Relaxed structures: In0.875Ga0.125As/Al0.25Ga0.75As0.0625Sb0.9375 on InP(001)

Each layer is strained to the substrate's lattice, and an alloy is one quasirandom cell.

A superlattice of the two layers (Al6As26Ga21In21Sb22), relaxed in r2SCAN:
96
Lattice="8.3226 0 0 0 8.3226 0 0 0 37.4221" pbc="T T T"
In 0.004 0.004 0.746
Ga 4.183 4.155 0.708
In 8.301 4.156 0.71
In 4.158 0.004 0.768
As 2.177 4.149 2.172
As 6.144 4.156 2.202
As 2.074 0.015 2.321
As 6.249 0.006 2.309
In 6.226 2.107 3.843
In 2.096 6.209 3.817
In 6.226 6.217 3.825
In 2.097 2.117 3.864
As 8.305 2.095 5.428
As 4.161 6.237 5.406
As 8.322 6.226 5.382
As 4.179 2.086 5.453
In 4.187 4.183 7.001
In 8.295 4.182 6.997
In 4.182 8.301 6.999
In 8.295 8.3 6.995
As 2.087 0.002 8.542
As 2.08 4.162 8.518
As 6.241 4.261 8.618
As 6.227 8.222 8.641
In 2.105 2.099 10.097
In 6.222 2.097 10.101
In 2.1 6.227 10.095
Ga 6.224 6.222 10.105
As 8.229 6.238 11.529
As 0.005 2.081 11.624
As 4.253 6.148 11.617
As 4.161 2.18 11.713
Ga 4.176 4.185 13.143
In 4.181 8.301 13.137
In 8.302 8.295 13.139
In 8.315 4.186 13.152
As 2.184 4.189 14.625
As 6.143 4.168 14.622
As 2.081 8.304 14.68
As 6.24 8.32 14.72
In 2.106 2.084 16.226
In 6.218 2.109 16.234
In 6.217 6.218 16.246
In 2.106 6.246 16.268
As 8.316 2.076 17.808
As 8.307 6.249 17.828
As 4.169 2.066 17.855
As 4.177 6.259 17.875
Al 8.32 4.158 19.126
Al 8.226 0.005 19.198
Ga 4.161 4.158 19.181
Ga 4.24 0.005 19.259
Sb 2.066 0.002 20.732
As 6.254 0.006 20.708
Sb 2.072 4.16 20.735
Sb 6.248 4.158 20.728
Ga 6.241 1.988 22.207
Ga 6.24 6.337 22.195
Ga 2.084 2.08 22.299
Ga 2.084 6.242 22.296
Sb 4.184 2.062 23.838
Sb 8.302 2.069 23.83
Sb 4.187 6.261 23.83
Sb 8.298 6.254 23.821
Ga 4.184 4.165 25.402
Ga 8.304 4.165 25.401
Ga 4.168 8.319 25.428
Al 8.32 8.319 25.429
Sb 6.235 0 27.013
Sb 2.083 4.167 26.988
Sb 6.244 4.16 27.006
Sb 2.091 8.318 26.999
Al 2.085 2.067 28.598
Ga 6.237 2.081 28.584
Ga 6.239 6.24 28.58
Ga 2.087 6.255 28.591
Sb 8.304 2.04 30.178
Sb 4.181 2.059 30.185
Sb 4.176 6.259 30.172
Sb 8.311 6.275 30.164
Ga 4.163 4.164 31.713
Al 8.322 4.162 31.707
Ga 4.255 8.317 31.806
Al 8.214 8.315 31.847
Sb 2.09 4.161 33.289
Sb 6.233 4.165 33.283
Sb 2.108 8.32 33.32
As 6.214 8.318 33.318
Ga 6.209 2.002 34.784
Ga 6.209 6.32 34.792
Ga 2.114 2.091 34.878
Ga 2.114 6.229 34.881
Sb 8.299 2.06 36.339
Sb 8.302 6.262 36.348
Sb 4.186 2.14 36.452
Sb 4.184 6.18 36.461
